Relaxed point defects in Ni5Ta3O12 (R3c)

Each is one defect in a periodic cell, named by the atoms that it adds and removes. Nearby atoms may have rearranged, and its site needn't be the most stable one. Unless it was free, the lattice is the bulk crystal's, which may come from another functional.

One O vacancy (Ni20O47Ta12, net moment 36 μB), relaxed in r2SCAN:
79
Lattice="5.1199 8.868 0 5.1199 -8.868 0 0 29.5599 -9.3944" pbc="T T T"
Ni 5.211 20.525 -9.255
Ta 5.036 29.638 -9.315
Ta 2.719 33.978 -9.341
Ta 7.362 34.172 -9.341
O 6.068 25.273 -8.524
O 3.486 26.521 -8.497
O 5.829 28.075 -8.496
O 3.379 20.889 -8.408
O 6.153 22.123 -8.434
O 3.195 23.62 -8.412
O 8.41 23.566 -8.385
O 8.718 26.541 -8.403
Ni 1.842 27.78 -8.449
O 3.333 29.661 -8.437
O 6.053 30.914 -8.352
O 0.849 24.985 -8.079
Ni 5.115 23.737 -7.638
Ni 7.646 28.091 -7.573
Ni 5.079 14.647 -7.271
Ta 5.252 17.776 -7.077
Ta 2.679 22.19 -7.06
Ta 7.54 22.049 -7.004
Ni 5.062 26.653 -7.049
O 4.138 13.321 -6.141
O 4.445 16.215 -6.102
O 1.773 17.94 -6.099
O 4.197 19.126 -6.109
O 1.868 20.622 -6.104
O 6.695 23.558 -6.104
O 4.395 24.964 -6.088
O 6.749 14.559 -6.015
O 6.891 20.635 -5.966
O 4.283 22.296 -6.037
O 6.792 17.849 -5.916
O 9.272 19.157 -5.929
Ni 2.637 16.263 -5.304
Ni 5.135 11.872 -5.166
Ni 7.646 16.179 -5.164
Ni 5.114 20.671 -5.023
Ta 5.107 6.022 -4.674
Ni 5.142 14.803 -4.654
Ta 2.503 19.19 -4.725
Ta 7.787 19.163 -4.746
O 5.827 4.456 -3.806
O 8.45 8.828 -3.765
O 8.612 11.705 -3.8
O 3.348 14.995 -3.776
O 3.434 6.057 -3.709
O 6.087 7.369 -3.742
O 3.289 8.806 -3.669
O 0.943 10.538 -3.721
O 6.025 10.493 -3.702
O 3.552 11.763 -3.723
O 5.842 13.157 -3.706
O 6.193 16.223 -3.68
Ni 0.072 8.964 -2.874
Ni 2.506 13.289 -2.889
Ni 7.713 13.254 -2.857
Ni 5.111 8.919 -2.687
Ta 7.8 7.398 -2.408
Ni 5.143 2.96 -2.323
Ta 2.477 7.406 -2.262
Ta 5.096 11.968 -2.273
O 6.977 5.859 -1.552
O 4.19 7.575 -1.475
O 6.771 8.762 -1.495
O 4.382 10.392 -1.492
O 4.276 -1.351 -1.367
O 1.701 3.118 -1.37
O 4.057 4.39 -1.368
O 6.698 -0.043 -1.325
O 4.406 1.313 -1.348
O 6.872 3.217 -1.318
O 9.248 4.412 -1.343
O 1.839 5.858 -1.33
Ni 2.506 1.445 -0.526
Ni 7.754 1.546 -0.509
Ni 5.27 6.102 -0.517
Ni 5.116 -2.966 -0.348
